Mo3Ir2 (P4/mmm)

This crystal was built from V3Ru2 (P4/mmm; itself a constructed crystal) by replacing Ru by Ir, then replacing V by Mo.

VASP relaxed the cell in r2SCAN, with PBE PAW potentials (Mo_sv, Ir), a 500 eV cutoff, Gaussian smearing of 0.1 eV. A copy was also relaxed with PBEsol (GPAW) and the machine-learned potential PET-OMAD-S.

Computing times, on virtual CPUs of a shared Intel Xeon server
Method | k-points | One run
r2SCAN (VASP) | 10×10×2 | not given
PBEsol (GPAW) | 10×10×2 | 1.7 min on 8 CPUs
LAK (VASP) | 10×10×2 | not given
PET-OMAD-S | n/a | under 1 s on 1 CPU
One run is the wall time to compute the 10-atom cell from scratch, at fixed geometry with those k-points, plus any analysis of its bands, orbitals and charges, which differs between methods.

A machine-learned potential finds that this structure, once disturbed, distorts and gains at least 12 meV per atom. The density of states is a broadened average over interpolated bands, and can be 20% or more from the value at the Fermi level itself.

Formation energy (eV/atom): r2SCAN gives −0.201, PBEsol gives −0.190, PET-OMAD-S gives −0.161
Volume per atom (Å³): r2SCAN gives 15.10, PBEsol gives 14.78, PET-OMAD-S gives 14.78
Bulk modulus (GPa): PET-OMAD-S gives 287
Density of states at E_F (states/eV per atom): r2SCAN gives 0.47, PBEsol gives 0.54

It has no band gap in r2SCAN, and the states at the Fermi level are mainly Mo d and Ir d.

At 0 K, PET-OMAD-S finds no imaginary vibration at the zone centre.

The crystal is tetragonal (P4/mmm). Its primitive cell in JSON:
{"lattice_angstrom": [[0.0, -1.9347, 1.9347], [0.0, 1.9347, 1.9347], [-20.1665, 0.0, 0.0]], "species": ["Mo", "Mo", "Mo", "Mo", "Mo", "Mo", "Ir", "Ir", "Ir", "Ir"], "fractional": [[0.0, 0.0, 0.0], [0.5, 0.5, 0.5], [0.0, 0.0, 0.1942], [0.0, 0.0, 0.8058], [0.0, 0.0, 0.3878], [0.0, 0.0, 0.6122], [0.5, 0.5, 0.0979], [0.5, 0.5, 0.9021], [0.5, 0.5, 0.2935], [0.5, 0.5, 0.7065]]}